Relaxed structures: I4/mmm Gd2BiO2(103) on I4/mmm Y2BiO2(103)

1 cell of Gd2BiO2(103) on 1 of Y2BiO2(103), with [010] along [010]; the film is strained by −0.7% and −0.8% in the plane and +0.6% along its normal. The learned potential PET-MAD placed the film on the substrate, for up to three pairs of terminations. DFT then relaxed up to 6 Å on each side of the interface, with the rest of the substrate held and the rest of the film rigid, and the same atoms of each slab alone.

The interface (8 Bi, 8 Gd, 16 O and 8 Y atoms), relaxed in r2SCAN+rVV10:
40
Lattice="3.8552 0 0 -1.9276 8.8509 0 0 0 35.84" pbc="T T F"
O 0 3.675 6.986
Y 1.925 4.497 7.677
Bi -0.015 7.44 7.794
Y -0.002 1.634 7.856
O 1.926 2.465 8.494
O -0.001 1.284 9.995
Y 1.925 2.106 10.731
Bi 0.001 5.031 10.682
Y 1.925 8.012 10.693
O 1.926 0.008 11.416
O 1.926 7.62 12.86
Bi 0 2.697 13.463
Y 1.928 5.55 13.622
Y -0.002 8.46 13.591
O 0 6.383 14.341
O 1.927 5.126 15.792
Bi 0 0.154 16.356
Y 1.929 3.019 16.499
Y 0 5.955 16.521
O 0.001 3.848 17.219
O 1.929 2.521 18.654
Gd 1.93 0.381 19.357
Gd 0.001 3.376 19.416
Bi 1.929 6.243 19.489
O 0.003 1.243 20.117
O 0.003 8.811 21.57
Gd 0.003 0.822 22.317
Gd 0.003 6.708 22.322
Bi 1.931 3.661 22.478
O 1.931 7.575 23.08
O 0.003 6.346 24.545
Gd 0.002 4.252 25.235
Bi 1.931 1.308 25.31
Gd 1.929 7.182 25.287
O 1.93 5.066 25.979
O 0.002 3.885 27.477
Gd 1.929 4.712 28.121
Bi -0.006 7.753 28.191
Gd 0.001 1.853 28.289
O 1.931 2.672 28.988

The slab of I4/mmm Y2BiO2(103) alone (4 Bi, 8 O and 8 Y atoms), relaxed in r2SCAN+rVV10:
20
Lattice="3.8552 0 0 -1.9276 8.8509 0 0 0 24" pbc="T T F"
O 0 3.675 6.842
Y 1.925 4.497 7.533
Y -0.002 1.634 7.712
Bi -0.015 7.44 7.651
O 1.926 2.465 8.35
O -0.001 1.284 9.851
Bi 0.001 5.031 10.538
Y 1.925 8.012 10.549
Y 1.925 2.106 10.587
O 1.926 0.008 11.273
O 1.926 7.605 12.716
Bi 0.001 2.67 13.373
Y 1.927 5.523 13.425
Y -0.002 8.466 13.446
O -0.001 6.348 14.168
O 1.926 5.137 15.657
Bi -0.003 0.147 16.339
Y -0.002 5.958 16.297
Y 1.927 3.094 16.435
O -0.001 3.897 17.134

The strained slab of I4/mmm Gd2BiO2(103) alone (4 Bi, 8 Gd and 8 O atoms), relaxed in r2SCAN+rVV10:
20
Lattice="3.8552 0 0 -1.9276 8.8509 0 0 0 24" pbc="T T F"
O 1.933 2.469 6.793
Gd 0.005 3.298 7.519
Bi 1.932 6.256 7.512
Gd 1.934 0.379 7.617
O 0.007 1.23 8.303
O 0.006 8.819 9.775
Gd 0.006 0.821 10.549
Gd 0.007 6.676 10.489
Bi 1.935 3.648 10.604
O 1.935 7.555 11.249
O 0.007 6.305 12.71
Gd 0.006 4.211 13.4
Bi 1.935 1.267 13.475
Gd 1.933 7.141 13.452
O 1.934 5.025 14.144
O 0.006 3.845 15.642
Gd 1.933 4.671 16.286
Bi -0.002 7.712 16.356
Gd 0.005 1.812 16.454
O 1.935 2.631 17.152
